Relaxed point defects in HfZr2MnV2Ge3 (Pmmn)

Each is one defect in a periodic cell, named by the atoms that it adds and removes. Nearby atoms may have rearranged, and its site needn't be the most stable one. Unless it was free, the lattice is the bulk crystal's, which may come from another functional.

One Hf vacancy (Ge36Hf11Mn12V24Zr24, net moment 0.3 μB), relaxed in r2SCAN:
107
Lattice="-11.131 0 0 -11.131 -11.4036 0 -22.2619 0 14.4674" pbc="T T T"
V -10.203 -10.451 0.001
Mn -19.458 -8.553 0.022
Mn -15.769 -8.553 0.016
Mn -12.079 -8.553 0.022
V -10.203 -6.654 0.001
V -15.769 -4.766 0.006
V -12.057 -4.783 0.024
V -8.35 -4.783 0.024
V -12.057 -0.919 0.024
V -8.35 -0.919 0.024
V -4.638 -0.936 0.006
Ge -15.769 -10.452 1.815
Ge -15.769 -6.653 1.815
Ge -15.769 -2.851 1.815
Ge -12.06 -2.851 1.82
Ge -8.347 -2.851 1.82
Ge -23.152 -10.397 1.853
Ge -19.517 -10.397 1.853
Ge -19.517 -6.708 1.853
Ge -12.021 -6.708 1.853
Hf -17.616 -8.553 2.572
Hf -13.922 -8.553 2.572
Zr -17.631 -4.757 2.586
Zr -13.907 -4.757 2.586
Zr -10.203 -4.745 2.588
Zr -10.203 -0.956 2.588
Zr -13.907 -0.945 2.586
Zr -6.5 -0.945 2.586
Zr -23.192 -10.458 4.648
Zr -19.477 -10.458 4.648
Zr -26.9 -10.449 4.633
Zr -15.769 -6.656 4.633
Zr -23.192 -6.647 4.648
Zr -19.477 -6.647 4.648
Hf -15.769 -2.851 4.639
Hf -19.477 -2.851 4.652
Hf -12.061 -2.851 4.652
Ge -25.03 -8.553 5.393
Ge -21.334 -8.553 5.411
Ge -17.639 -8.553 5.393
Ge -21.334 -4.747 5.395
Ge -17.618 -4.745 5.405
Ge -13.919 -4.745 5.405
Ge -17.618 -0.957 5.405
Ge -13.919 -0.957 5.405
Ge -10.203 -0.955 5.395
V -32.465 -10.473 7.231
V -28.758 -10.463 7.215
V -25.042 -10.463 7.215
Mn -26.9 -8.553 7.237
V -25.042 -6.643 7.215
V -21.334 -6.632 7.231
V -17.627 -6.643 7.215
V -26.9 -4.768 7.242
V -23.194 -4.764 7.236
V -19.475 -4.764 7.236
Mn -21.334 -2.851 7.218
Mn -17.622 -2.851 7.218
Mn -13.915 -2.851 7.218
V -19.475 -0.938 7.236
V -15.769 -0.934 7.242
V -12.063 -0.938 7.236
Mn -30.62 -8.553 7.258
Mn -23.18 -8.553 7.258
Ge -34.321 -10.452 9.057
Ge -30.61 -10.452 9.057
Ge -26.9 -10.447 9.052
Ge -30.61 -6.653 9.057
Ge -26.9 -6.658 9.052
Ge -23.19 -6.653 9.057
Ge -26.9 -2.851 9.056
Ge -23.189 -2.851 9.053
Ge -19.479 -2.851 9.053
Hf -32.465 -8.553 9.82
Hf -28.759 -8.553 9.81
Hf -25.041 -8.553 9.81
Zr -28.755 -4.75 9.834
Zr -25.045 -4.75 9.834
Zr -21.334 -4.749 9.837
Zr -25.045 -0.952 9.834
Zr -21.334 -0.953 9.837
Zr -17.624 -0.952 9.834
Zr -38.031 -10.459 11.869
Zr -34.32 -10.447 11.871
Zr -30.61 -10.447 11.871
Zr -34.32 -6.658 11.871
Zr -30.61 -6.658 11.871
Zr -26.9 -6.647 11.869
Hf -30.612 -2.851 11.89
Hf -26.9 -2.851 11.896
Hf -23.187 -2.851 11.89
Ge -36.185 -8.553 12.641
Ge -28.746 -8.553 12.641
Ge -28.76 -4.747 12.649
Ge -25.04 -4.747 12.649
Ge -28.76 -0.955 12.649
Ge -25.04 -0.955 12.649
Ge -32.465 -8.553 12.658
Ge -32.465 -4.749 12.652
Ge -21.334 -0.953 12.652
V -39.908 -10.469 14.466
V -36.154 -10.469 14.466
V -36.154 -6.636 14.466
V -28.777 -6.636 14.466
Mn -32.465 -2.851 14.455
Mn -28.765 -2.851 14.453
Mn -25.034 -2.851 14.453

One Zr vacancy (Ge36Hf12Mn12V24Zr23), relaxed in r2SCAN:
107
Lattice="-11.131 0 0 -11.131 -11.4036 0 -22.2619 0 14.4674" pbc="T T T"
Mn -19.467 -8.557 0.025
Mn -12.071 -8.557 0.025
Mn -15.769 -8.54 0.009
V -13.883 -6.641 0.003
V -6.524 -6.641 0.003
V -15.769 -4.762 0.014
V -12.039 -4.749 0.022
V -8.368 -4.749 0.022
Mn -13.9 -2.841 0.01
Mn -6.507 -2.841 0.01
V -12.05 -0.958 0.021
V -8.357 -0.958 0.021
V -4.638 -0.95 0.012
Ge -23.197 -10.451 1.821
Ge -19.472 -10.451 1.821
Ge -15.769 -10.444 1.819
Ge -15.769 -6.655 1.815
Ge -19.555 -6.602 1.839
Ge -11.983 -6.602 1.839
Ge -15.769 -2.853 1.83
Ge -11.985 -2.903 1.859
Ge -8.421 -2.903 1.859
Hf -21.334 -8.559 2.569
Hf -17.64 -8.537 2.562
Hf -13.898 -8.537 2.562
Zr -17.63 -4.749 2.587
Zr -13.907 -4.749 2.587
Zr -13.904 -0.963 2.588
Zr -6.503 -0.963 2.588
Zr -10.203 -0.927 2.595
Zr -26.9 -10.452 4.624
Zr -23.189 -10.452 4.634
Zr -19.479 -10.452 4.634
Zr -23.193 -6.665 4.644
Zr -19.476 -6.665 4.644
Zr -15.769 -6.654 4.632
Hf -19.479 -2.848 4.659
Hf -15.769 -2.85 4.654
Hf -12.059 -2.848 4.659
Ge -25.046 -8.555 5.407
Ge -21.334 -8.552 5.393
Ge -17.622 -8.555 5.407
Ge -21.334 -4.734 5.384
Ge -17.63 -4.748 5.388
Ge -13.908 -4.748 5.388
Ge -17.623 -0.954 5.409
Ge -13.915 -0.954 5.409
Ge -10.203 -0.963 5.399
V -28.754 -10.466 7.222
V -25.046 -10.466 7.222
V -21.334 -10.467 7.217
Mn -26.9 -8.546 7.244
Mn -23.184 -8.549 7.237
Mn -19.485 -8.549 7.237
V -25.041 -6.631 7.214
V -21.334 -6.636 7.219
V -17.628 -6.631 7.214
V -26.9 -4.764 7.235
V -23.194 -4.76 7.243
V -19.475 -4.76 7.243
Mn -21.334 -2.858 7.225
Mn -17.624 -2.858 7.21
Mn -13.914 -2.858 7.21
V -19.481 -0.941 7.237
V -15.769 -0.939 7.245
V -12.057 -0.941 7.237
Ge -34.32 -10.447 9.05
Ge -30.611 -10.447 9.05
Ge -26.9 -10.444 9.056
Ge -30.611 -6.653 9.051
Ge -26.9 -6.656 9.051
Ge -23.189 -6.653 9.051
Ge -26.9 -2.851 9.055
Ge -23.192 -2.85 9.057
Ge -19.477 -2.85 9.057
Hf -28.757 -8.55 9.811
Hf -25.043 -8.55 9.811
Hf -32.465 -8.549 9.811
Zr -28.753 -4.749 9.837
Zr -25.047 -4.749 9.837
Zr -21.334 -4.748 9.836
Zr -25.045 -0.951 9.832
Zr -21.334 -0.953 9.828
Zr -17.623 -0.951 9.832
Zr -38.031 -10.453 11.876
Zr -34.323 -10.448 11.868
Zr -30.607 -10.448 11.868
Zr -34.317 -6.651 11.872
Zr -30.614 -6.651 11.872
Zr -26.9 -6.647 11.874
Hf -30.615 -2.852 11.892
Hf -26.9 -2.851 11.895
Hf -23.185 -2.852 11.892
Ge -36.177 -8.548 12.647
Ge -28.754 -8.548 12.647
Ge -28.76 -0.957 12.649
Ge -25.04 -0.957 12.649
Ge -21.334 -0.949 12.641
Ge -32.465 -8.553 12.65
Ge -32.465 -4.746 12.656
Ge -28.761 -4.743 12.661
Ge -25.039 -4.743 12.661
V -32.465 -6.649 14.45
V -43.596 -10.469 14.459
V -39.886 -10.47 14.455
V -36.176 -10.47 14.455
Mn -32.465 -2.838 14.453

One V vacancy (Ge36Hf12Mn12V23Zr24, net moment 3 μB), relaxed in r2SCAN:
107
Lattice="-11.131 0 0 -11.131 -11.4036 0 -22.2619 0 14.4674" pbc="T T T"
Mn -19.479 -8.552 0.015
Mn -12.059 -8.552 0.015
Mn -15.769 -8.549 0.014
V -15.769 -4.764 0.009
V -12.061 -4.763 0.01
V -8.346 -4.763 0.01
V -12.052 -0.933 0.011
V -8.355 -0.933 0.011
V -4.638 -0.936 0.011
Ge -23.188 -10.448 1.834
Ge -19.48 -10.448 1.834
Ge -15.769 -10.446 1.82
Ge -19.477 -6.655 1.823
Ge -15.769 -6.655 1.825
Ge -12.061 -6.655 1.823
Ge -15.769 -2.849 1.825
Ge -12.058 -2.848 1.824
Ge -8.349 -2.848 1.824
Hf -17.625 -8.553 2.579
Hf -13.913 -8.553 2.579
Hf -21.334 -8.549 2.577
Zr -10.203 -4.751 2.599
Zr -17.625 -4.748 2.604
Zr -13.913 -4.748 2.604
Zr -13.913 -0.95 2.602
Zr -10.203 -0.953 2.608
Zr -6.493 -0.95 2.602
Zr -26.9 -10.443 4.626
Zr -23.178 -6.654 4.635
Zr -19.49 -6.654 4.635
Zr -15.769 -6.646 4.635
Zr -23.19 -10.453 4.655
Zr -19.478 -10.453 4.655
Hf -15.769 -2.854 4.659
Hf -19.487 -2.841 4.653
Hf -12.05 -2.841 4.653
Ge -21.334 -8.561 5.41
Ge -25.048 -8.547 5.401
Ge -17.621 -8.547 5.401
Ge -21.334 -4.736 5.421
Ge -17.631 -4.743 5.42
Ge -13.906 -4.743 5.42
Ge -17.61 -0.95 5.406
Ge -13.928 -0.95 5.406
Ge -10.203 -0.942 5.442
V -28.708 -10.448 7.224
V -25.092 -10.448 7.224
Mn -30.634 -8.591 7.239
Mn -23.165 -8.591 7.239
Mn -26.9 -8.529 7.243
V -25.017 -6.656 7.223
V -21.334 -6.652 7.218
V -17.651 -6.656 7.223
V -26.9 -4.77 7.242
Mn -21.334 -2.826 7.218
Mn -17.644 -2.832 7.224
Mn -13.894 -2.832 7.224
V -19.447 -0.936 7.236
V -15.769 -0.947 7.248
V -12.091 -0.936 7.236
V -23.186 -4.758 7.251
V -19.482 -4.758 7.251
Ge -34.313 -10.449 9.018
Ge -30.617 -10.449 9.018
Ge -26.9 -6.66 9.049
Ge -26.9 -10.445 9.07
Ge -30.616 -6.657 9.057
Ge -23.184 -6.657 9.057
Ge -26.9 -2.851 9.054
Ge -23.185 -2.846 9.06
Ge -19.484 -2.846 9.06
Hf -32.465 -8.559 9.811
Hf -28.763 -8.56 9.816
Hf -25.037 -8.56 9.816
Zr -28.758 -4.747 9.828
Zr -25.041 -4.747 9.828
Zr -21.334 -4.748 9.832
Zr -25.043 -0.939 9.836
Zr -21.334 -0.938 9.827
Zr -17.625 -0.939 9.836
Zr -38.031 -10.449 11.874
Zr -34.319 -10.448 11.858
Zr -30.612 -10.448 11.858
Zr -34.319 -6.655 11.865
Zr -30.612 -6.655 11.865
Zr -26.9 -6.653 11.865
Hf -30.613 -2.845 11.885
Hf -26.9 -2.846 11.886
Hf -23.187 -2.845 11.885
Ge -32.465 -8.555 12.642
Ge -36.174 -8.55 12.645
Ge -28.756 -8.55 12.645
Ge -32.465 -4.744 12.644
Ge -28.756 -4.744 12.64
Ge -25.043 -4.744 12.64
Ge -28.758 -0.951 12.646
Ge -25.042 -0.951 12.646
Ge -21.334 -0.95 12.641
V -39.889 -10.464 14.459
V -36.172 -10.464 14.459
V -32.465 -10.464 14.46
V -36.18 -6.634 14.456
V -32.465 -6.64 14.457
V -28.751 -6.634 14.456
Mn -32.465 -2.852 14.454
Mn -28.757 -2.85 14.454
Mn -25.043 -2.85 14.454

One Mn vacancy (Ge36Hf12Mn11V24Zr24, net moment 4.4 μB), relaxed in r2SCAN:
107
Lattice="-11.131 0 0 -11.131 -11.4036 0 -22.2619 0 14.4674" pbc="T T T"
Mn -19.479 -8.553 0.008
Mn -15.769 -8.553 0.012
Mn -12.059 -8.553 0.008
V -15.769 -4.768 0.014
V -12.063 -4.769 0.009
V -8.344 -4.769 0.009
V -8.344 -0.933 0.009
V -4.638 -0.934 0.014
V -0.932 -0.933 0.009
Ge -23.192 -10.447 1.821
Ge -19.477 -10.447 1.821
Ge -15.769 -10.448 1.829
Ge -19.477 -6.659 1.821
Ge -15.769 -6.657 1.829
Ge -12.061 -6.659 1.821
Ge -15.769 -2.851 1.826
Ge -12.058 -2.851 1.815
Ge -8.349 -2.851 1.815
Hf -21.334 -8.553 2.578
Hf -17.623 -8.553 2.585
Hf -13.914 -8.553 2.585
Zr -10.203 -4.753 2.59
Zr -17.625 -4.748 2.602
Zr -13.913 -4.748 2.602
Zr -13.913 -0.954 2.602
Zr -6.494 -0.954 2.602
Zr -10.203 -0.949 2.59
Zr -26.9 -10.463 4.649
Zr -23.184 -10.449 4.629
Zr -19.485 -10.449 4.629
Zr -23.184 -6.656 4.629
Zr -19.485 -6.656 4.629
Zr -15.769 -6.643 4.649
Hf -19.488 -2.851 4.634
Hf -12.049 -2.851 4.634
Hf -15.769 -2.851 4.657
Ge -25.045 -8.553 5.424
Ge -21.334 -8.553 5.412
Ge -17.624 -8.553 5.424
Ge -21.334 -4.736 5.403
Ge -17.637 -4.737 5.419
Ge -13.901 -4.737 5.419
Ge -17.637 -0.964 5.419
Ge -13.901 -0.964 5.419
Ge -10.203 -0.966 5.403
V -28.777 -10.494 7.222
V -25.023 -10.494 7.222
V -21.334 -10.482 7.213
Mn -30.609 -8.553 7.249
Mn -26.9 -8.553 7.245
Mn -23.191 -8.553 7.249
V -25.023 -6.611 7.222
V -21.334 -6.624 7.213
V -17.646 -6.611 7.222
V -23.132 -4.707 7.245
V -19.536 -4.707 7.245
V -15.769 -4.741 7.239
Mn -25.023 -2.851 7.24
Mn -17.646 -2.851 7.24
V -23.132 -0.995 7.245
V -19.536 -0.995 7.245
V -15.769 -0.961 7.239
Ge -34.318 -10.455 9.047
Ge -30.613 -10.455 9.047
Ge -26.9 -10.454 9.038
Ge -30.613 -6.651 9.047
Ge -26.9 -6.651 9.038
Ge -23.187 -6.651 9.047
Ge -26.9 -2.851 9.057
Ge -23.169 -2.851 9.076
Ge -19.5 -2.851 9.076
Hf -32.465 -8.553 9.805
Hf -28.76 -8.553 9.796
Hf -25.039 -8.553 9.796
Zr -21.334 -4.755 9.846
Zr -28.757 -4.742 9.837
Zr -25.043 -4.742 9.837
Zr -25.043 -0.96 9.837
Zr -17.626 -0.96 9.837
Zr -21.334 -0.946 9.846
Zr -34.32 -10.453 11.864
Zr -30.611 -10.453 11.864
Zr -38.031 -10.45 11.858
Zr -34.32 -6.652 11.864
Zr -30.611 -6.652 11.864
Zr -26.9 -6.656 11.858
Hf -30.603 -2.851 11.899
Hf -26.9 -2.851 11.891
Hf -23.197 -2.851 11.899
Ge -36.175 -8.553 12.637
Ge -32.465 -8.553 12.638
Ge -28.756 -8.553 12.637
Ge -32.465 -4.745 12.648
Ge -28.752 -4.75 12.646
Ge -25.048 -4.75 12.646
Ge -28.752 -0.952 12.646
Ge -25.048 -0.952 12.646
Ge -21.334 -0.957 12.648
V -39.882 -10.463 14.458
V -36.179 -10.463 14.458
V -32.465 -10.463 14.455
V -36.179 -6.643 14.458
V -32.465 -6.643 14.455
V -28.751 -6.643 14.458
Mn -32.465 -2.851 14.453
Mn -28.75 -2.851 14.454
Mn -25.049 -2.851 14.454

One Ge vacancy (Ge35Hf12Mn12V24Zr24, net moment 0.1 μB), relaxed in r2SCAN:
107
Lattice="-11.131 0 0 -11.131 -11.4036 0 -22.2619 0 14.4674" pbc="T T T"
V -17.624 -10.469 0.003
V -13.914 -10.469 0.003
Mn -19.483 -8.553 0.029
Mn -15.769 -8.553 0.03
Mn -12.055 -8.553 0.029
V -13.914 -6.636 0.003
V -6.493 -6.636 0.003
V -15.769 -4.766 0.023
V -12.058 -4.762 0.019
V -8.349 -4.762 0.019
Mn -6.492 -2.851 -0.001
Mn -2.784 -2.851 -0.001
V -12.058 -0.94 0.019
V -8.349 -0.94 0.019
V -4.638 -0.936 0.023
Ge -23.188 -10.451 1.828
Ge -19.481 -10.451 1.828
Ge -15.769 -10.445 1.838
Ge -19.481 -6.655 1.828
Ge -15.769 -6.66 1.838
Ge -12.057 -6.655 1.828
Ge -15.769 -2.851 1.834
Ge -12.057 -2.851 1.833
Ge -8.35 -2.851 1.833
Hf -21.334 -8.553 2.586
Hf -17.637 -8.553 2.602
Hf -13.901 -8.553 2.602
Zr -17.626 -4.751 2.613
Zr -13.912 -4.751 2.613
Zr -10.203 -4.758 2.617
Zr -13.912 -0.95 2.613
Zr -6.495 -0.95 2.613
Zr -10.203 -0.944 2.617
Zr -23.169 -10.434 4.646
Zr -19.5 -10.434 4.646
Zr -23.169 -6.671 4.646
Zr -19.5 -6.671 4.646
Zr -26.9 -10.45 4.651
Zr -15.769 -6.656 4.651
Hf -19.485 -2.851 4.665
Hf -15.769 -2.851 4.672
Hf -12.053 -2.851 4.665
Ge -25.018 -8.553 5.422
Ge -17.65 -8.553 5.422
Ge -21.334 -4.759 5.42
Ge -17.636 -4.758 5.42
Ge -13.902 -4.758 5.42
Ge -17.636 -0.944 5.42
Ge -13.902 -0.944 5.42
Ge -10.203 -0.942 5.42
V -28.759 -10.459 7.239
V -25.041 -10.459 7.239
V -21.334 -10.377 7.181
V -21.334 -6.729 7.181
V -25.041 -6.647 7.239
V -17.628 -6.647 7.239
Mn -25.031 -2.851 7.229
Mn -21.334 -2.851 7.226
Mn -17.638 -2.851 7.229
Mn -30.605 -8.553 7.268
Mn -26.9 -8.553 7.263
Mn -23.195 -8.553 7.268
V -26.9 -4.768 7.251
V -23.177 -4.78 7.255
V -19.491 -4.78 7.255
V -23.177 -0.922 7.255
V -19.491 -0.922 7.255
V -15.769 -0.934 7.251
Ge -26.9 -10.45 9.067
Ge -34.322 -10.446 9.075
Ge -30.608 -10.446 9.075
Ge -30.608 -6.659 9.075
Ge -26.9 -6.655 9.067
Ge -23.191 -6.659 9.075
Ge -26.9 -2.851 9.058
Ge -23.187 -2.851 9.061
Ge -19.482 -2.851 9.061
Hf -32.465 -8.553 9.819
Hf -28.749 -8.553 9.834
Hf -25.05 -8.553 9.834
Zr -21.334 -4.755 9.837
Zr -28.759 -4.75 9.841
Zr -25.041 -4.75 9.841
Zr -25.041 -0.952 9.841
Zr -17.628 -0.952 9.841
Zr -21.334 -0.947 9.837
Zr -38.031 -10.451 11.883
Zr -34.318 -10.451 11.883
Zr -30.612 -10.451 11.883
Zr -34.318 -6.654 11.883
Zr -30.612 -6.654 11.883
Zr -26.9 -6.655 11.883
Hf -30.61 -2.851 11.895
Hf -26.9 -2.851 11.896
Hf -23.189 -2.851 11.895
Ge -36.174 -8.553 12.663
Ge -32.465 -8.553 12.657
Ge -28.756 -8.553 12.663
Ge -32.465 -4.742 12.65
Ge -28.755 -4.747 12.655
Ge -25.045 -4.747 12.655
Ge -28.755 -0.955 12.655
Ge -25.045 -0.955 12.655
Ge -21.334 -0.959 12.65
V -43.596 -10.476 14.463
V -32.465 -6.629 14.463
Mn -32.465 -2.851 14.464
